Relaxed structures: C2/m Al2O3(100) on R-3m LaCuO2(01-12)

4 cells of Al2O3(100) on 3 of LaCuO2(01-12), with [010] along [01-1-1]; the film is strained by +4.3% and +2.5% in the plane and −3.1% along its normal. The learned potential PET-MAD placed the film on the substrate, for up to three pairs of terminations. DFT then relaxed up to 6 Å on each side of the interface, with the rest of the substrate held and the rest of the film rigid, and the same atoms of each slab alone.

The interface (64 Al, 18 Cu, 18 La and 132 O atoms), relaxed in r2SCAN+rVV10:
232
Lattice="0 6.0539 0 -11.4957 0 0 0 0 51.84" pbc="T T F"
O -11.492 4.649 6.581
O -7.66 4.649 6.581
O -3.828 4.649 6.581
La -9.576 5.849 7.066
La -5.744 5.849 7.066
La -1.912 5.849 7.066
Cu -11.489 2.964 7.157
Cu -7.657 2.964 7.157
Cu -3.825 2.964 7.157
O -11.491 1.242 7.661
O -7.659 1.242 7.661
O -3.827 1.242 7.661
O -9.575 5.856 9.415
O -5.743 5.856 9.415
O -1.911 5.856 9.415
La -7.663 1.182 10.059
La -3.832 1.182 10.059
La 0 1.182 10.059
Cu -9.576 4.185 10.085
Cu -5.744 4.185 10.085
Cu -1.912 4.185 10.085
O -9.579 2.508 10.73
O -5.747 2.508 10.73
O -1.915 2.508 10.73
O -7.664 1.064 12.493
O -3.832 1.064 12.493
O 0 1.064 12.493
La -9.58 2.416 13.151
La -5.748 2.416 13.151
La -1.916 2.416 13.151
Cu -7.664 5.443 13.151
Cu -3.832 5.443 13.151
Cu 0 5.443 13.151
O -7.664 3.768 13.808
O -3.832 3.768 13.808
O 0 3.768 13.808
O -9.58 2.276 15.582
O -5.748 2.276 15.582
O -1.916 2.276 15.582
Cu -9.58 0.602 16.24
Cu -5.748 0.602 16.24
Cu -1.916 0.602 16.24
La -7.664 3.629 16.24
La -3.832 3.629 16.24
La 0 3.629 16.24
O -9.58 4.981 16.897
O -5.748 4.981 16.897
O -1.916 4.981 16.897
O -7.714 3.493 18.667
O -3.781 3.493 18.667
O 0.001 3.511 18.691
Cu -7.693 1.814 19.282
Cu -3.802 1.814 19.278
La -5.747 4.788 19.29
Cu 0 1.876 19.43
La -9.604 4.865 19.358
La -1.89 4.863 19.36
O -7.665 0.129 19.892
O -3.829 0.13 19.887
O 0 0.236 20.149
O -5.742 4.7 21.679
O -9.695 4.811 21.819
O -1.802 4.812 21.825
Cu -5.748 2.992 22.201
La -7.585 0.062 22.29
La -3.91 0.075 22.286
Cu -9.458 3.131 22.419
Cu -2.037 3.134 22.429
La -11.493 0.14 22.544
O -5.753 1.319 22.789
O -9.24 1.485 23.15
O -2.252 1.488 23.164
O -7.425 5.923 24.878
O -4.093 5.924 24.863
Al -8.791 1.571 24.986
Al -2.735 1.573 24.993
O -7.442 3.042 24.973
O -4.081 3.044 24.954
O -9.994 5.921 24.993
O -1.538 5.922 25.026
O -9.945 3.1 25.091
O -1.582 3.102 25.125
Al -8.677 4.494 25.266
Al -2.855 4.494 25.27
Al -5.758 2.985 25.677
Al -5.756 6 25.677
Al -0.008 3.032 25.906
Al -0.01 5.989 25.936
O -5.735 1.457 26.622
O -5.737 4.504 26.661
O -11.486 1.485 26.771
O -8.682 1.471 26.892
O -2.889 1.474 26.898
O -11.477 4.509 26.86
O -8.655 4.525 27.045
O -2.922 4.527 27.05
Al -8.626 0.006 27.897
Al -2.878 0.009 27.9
Al -8.626 2.965 27.871
Al -2.879 2.967 27.876
Al -5.834 1.478 28.537
Al -5.857 4.507 28.537
Al -0.098 1.488 28.613
O -7.008 2.976 28.588
Al -0.135 4.509 28.64
O -7.008 6.039 28.605
O -4.469 2.973 28.728
O -1.29 2.982 28.661
O -4.471 6.044 28.737
O -1.283 6.043 28.665
O -10.206 2.971 28.759
O -10.211 6.047 28.764
O -11.427 1.487 30.471
O -5.679 1.487 30.471
O -11.427 4.514 30.471
O -5.679 4.514 30.471
O -8.861 1.476 30.604
O -3.113 1.476 30.604
Al -10.037 2.989 30.634
Al -4.289 2.989 30.634
O -8.861 4.503 30.604
O -3.113 4.503 30.604
Al -10.037 6.016 30.634
Al -4.289 6.016 30.634
Al -7.255 1.476 31.355
Al -1.507 1.476 31.355
Al -7.255 4.503 31.355
Al -1.507 4.503 31.355
O -7.194 2.99 32.278
O -1.446 2.99 32.278
O -7.194 6.017 32.278
O -1.446 6.017 32.278
O -10.162 3.001 32.471
O -4.414 3.001 32.471
O -10.162 6.028 32.471
O -4.414 6.028 32.471
Al -10.104 1.488 33.394
Al -4.356 1.488 33.394
Al -10.104 4.515 33.394
Al -4.356 4.515 33.394
O -8.497 1.488 34.145
O -2.749 1.488 34.145
Al -7.322 3.001 34.114
Al -1.574 3.001 34.114
O -8.497 4.515 34.145
O -2.749 4.515 34.145
Al -7.322 6.027 34.114
Al -1.574 6.027 34.114
O -5.931 1.482 34.276
O -0.183 1.482 34.276
O -5.931 4.509 34.276
O -0.183 4.509 34.276
O -7.14 3.001 35.994
O -1.392 3.001 35.994
O -7.14 6.028 35.994
O -1.392 6.028 35.994
O -10.321 2.989 36.127
O -4.573 2.989 36.127
O -10.321 6.016 36.127
O -4.573 6.016 36.127
Al -5.749 1.476 36.157
Al -0.001 1.476 36.157
Al -5.749 4.503 36.157
Al -0.001 4.503 36.157
Al -8.715 2.989 36.878
Al -2.967 2.989 36.878
Al -8.715 6.016 36.878
Al -2.967 6.016 36.878
O -8.654 1.476 37.801
O -2.906 1.476 37.801
O -8.654 4.503 37.801
O -2.906 4.503 37.801
O -5.874 1.487 37.994
O -0.127 1.487 37.994
O -5.874 4.514 37.994
O -0.127 4.514 37.994
Al -5.816 3.002 38.917
Al -0.068 3.002 38.917
Al -5.816 6.029 38.917
Al -0.068 6.029 38.917
Al -8.782 1.487 39.637
Al -3.034 1.487 39.637
Al -8.782 4.514 39.637
Al -3.034 4.514 39.637
O -9.957 3.002 39.668
O -4.209 3.002 39.668
O -9.957 6.029 39.668
O -4.209 6.029 39.668
O -7.391 2.995 39.799
O -1.643 2.995 39.799
O -7.391 6.022 39.799
O -1.643 6.022 39.799
O -8.608 1.487 41.513
O -2.86 1.487 41.513
O -8.608 4.514 41.513
O -2.86 4.514 41.513
O -6.068 1.483 41.623
O -0.32 1.483 41.623
O -6.068 4.51 41.623
O -0.32 4.51 41.623
Al -7.23 2.997 41.704
Al -1.482 2.997 41.704
Al -7.23 6.024 41.704
Al -1.482 6.024 41.704
Al -10.205 1.484 42.338
Al -4.457 1.484 42.338
Al -10.205 4.511 42.338
Al -4.457 4.511 42.338
O -10.167 2.998 43.242
O -4.419 2.998 43.242
O -10.167 6.025 43.242
O -4.419 6.025 43.242
O -7.342 2.994 43.568
O -1.594 2.994 43.568
O -7.342 6.021 43.568
O -1.594 6.021 43.568
Al -7.325 1.481 44.524
Al -1.578 1.481 44.524
Al -7.325 4.508 44.524
Al -1.578 4.508 44.524
Al -10.19 2.997 45.047
Al -4.442 2.997 45.047
Al -10.19 6.024 45.047
Al -4.442 6.024 45.047
O -11.424 1.482 45.271
O -8.966 1.482 45.292
O -5.676 1.482 45.271
O -3.219 1.482 45.292
O -11.424 4.509 45.271
O -8.966 4.509 45.292
O -5.676 4.509 45.271
O -3.219 4.509 45.292

The strained slab of C2/m Al2O3(100) alone (64 Al and 96 O atoms), relaxed in r2SCAN+rVV10:
160
Lattice="0 6.0539 0 -11.4957 0 0 0 0 33.6" pbc="T T F"
O -9.86 3.006 6.647
O -4.112 3.006 6.645
O -9.86 6.032 6.646
O -4.112 6.033 6.646
O -7.397 3.006 6.669
O -1.649 3.006 6.668
O -7.397 6.032 6.668
O -1.649 6.033 6.669
Al -8.633 1.492 6.888
Al -2.885 1.492 6.888
Al -8.633 4.519 6.888
Al -2.886 4.519 6.888
Al -5.75 3.005 7.416
Al -0.002 3.005 7.416
Al -5.75 6.032 7.416
Al -0.002 6.032 7.416
O -11.479 1.492 8.372
O -5.731 1.492 8.372
O -11.479 4.519 8.371
O -5.731 4.519 8.371
O -8.654 1.492 8.691
O -2.906 1.492 8.692
O -8.654 4.519 8.691
O -2.906 4.519 8.692
Al -8.615 3.005 9.597
Al -2.867 3.006 9.597
Al -8.615 6.032 9.597
Al -2.867 6.033 9.597
Al -5.842 1.492 10.236
Al -0.094 1.493 10.236
Al -5.842 4.519 10.236
Al -0.094 4.519 10.236
O -7.003 3.006 10.306
O -1.256 3.006 10.306
O -7.003 6.033 10.306
O -1.255 6.033 10.306
O -10.213 3.004 10.419
O -4.466 3.003 10.419
O -10.214 6.031 10.419
O -4.466 6.031 10.419
O -11.428 1.496 12.136
O -5.68 1.496 12.136
O -11.428 4.522 12.136
O -5.68 4.522 12.136
O -8.861 1.484 12.269
O -3.113 1.484 12.269
Al -10.037 2.997 12.299
Al -4.289 2.997 12.299
O -8.861 4.511 12.269
O -3.113 4.511 12.269
Al -10.037 6.024 12.299
Al -4.289 6.024 12.299
Al -7.255 1.484 13.02
Al -1.507 1.484 13.02
Al -7.255 4.511 13.02
Al -1.507 4.511 13.02
O -7.194 2.998 13.943
O -1.446 2.998 13.943
O -7.194 6.025 13.943
O -1.446 6.025 13.943
O -10.162 3.009 14.136
O -4.414 3.009 14.136
O -10.162 6.036 14.136
O -4.414 6.036 14.136
Al -10.104 1.496 15.059
Al -4.356 1.496 15.059
Al -10.104 4.523 15.059
Al -4.356 4.523 15.059
O -8.497 1.496 15.81
O -2.749 1.496 15.81
Al -7.322 3.009 15.779
Al -1.574 3.009 15.779
O -8.497 4.523 15.81
O -2.749 4.523 15.81
Al -7.322 6.036 15.779
Al -1.574 6.036 15.779
O -5.931 1.49 15.941
O -0.183 1.49 15.941
O -5.931 4.517 15.941
O -0.183 4.517 15.941
O -7.14 3.009 17.659
O -1.392 3.009 17.659
O -7.14 6.036 17.659
O -1.392 6.036 17.659
Al -5.749 1.484 17.822
Al -0.002 1.484 17.822
O -10.321 2.997 17.792
O -4.573 2.997 17.792
Al -5.749 4.511 17.822
Al -0.002 4.511 17.822
O -10.321 6.024 17.792
O -4.573 6.024 17.792
Al -8.715 2.997 18.543
Al -2.967 2.997 18.543
Al -8.715 6.024 18.543
Al -2.967 6.024 18.543
O -8.654 1.485 19.466
O -2.906 1.485 19.466
O -8.654 4.511 19.466
O -2.906 4.511 19.466
O -5.875 1.495 19.659
O -0.127 1.495 19.659
O -5.875 4.522 19.659
O -0.127 4.522 19.659
Al -5.816 3.01 20.582
Al -0.068 3.01 20.582
Al -5.816 6.037 20.582
Al -0.068 6.037 20.582
Al -8.783 1.495 21.302
Al -3.035 1.495 21.302
O -9.957 3.01 21.333
O -4.21 3.01 21.333
Al -8.783 4.522 21.302
Al -3.035 4.522 21.302
O -9.957 6.037 21.333
O -4.21 6.037 21.333
O -7.391 3.004 21.464
O -1.643 3.004 21.464
O -7.391 6.031 21.464
O -1.643 6.031 21.464
O -8.608 1.495 23.178
O -2.86 1.495 23.178
O -8.608 4.522 23.178
O -2.86 4.522 23.178
O -6.069 1.491 23.288
O -0.321 1.491 23.288
O -6.069 4.518 23.288
O -0.321 4.518 23.288
Al -7.23 3.005 23.369
Al -1.482 3.005 23.369
Al -7.23 6.032 23.369
Al -1.482 6.032 23.369
Al -10.205 1.492 24.003
Al -4.457 1.492 24.003
Al -10.205 4.519 24.003
Al -4.457 4.519 24.003
O -10.167 3.006 24.907
O -4.419 3.006 24.907
O -10.167 6.033 24.907
O -4.419 6.033 24.907
O -7.342 3.003 25.233
O -1.595 3.003 25.233
O -7.342 6.03 25.233
O -1.595 6.03 25.233
Al -7.326 1.489 26.189
Al -1.578 1.489 26.189
Al -7.326 4.516 26.189
Al -1.578 4.516 26.189
Al -10.19 3.005 26.712
Al -4.442 3.005 26.712
Al -10.19 6.032 26.712
Al -4.442 6.032 26.712
O -11.424 1.49 26.936
O -5.676 1.49 26.936
O -11.424 4.517 26.936
O -5.676 4.517 26.936
O -8.967 1.49 26.957
O -3.219 1.49 26.957
O -8.967 4.517 26.957
O -3.219 4.517 26.957
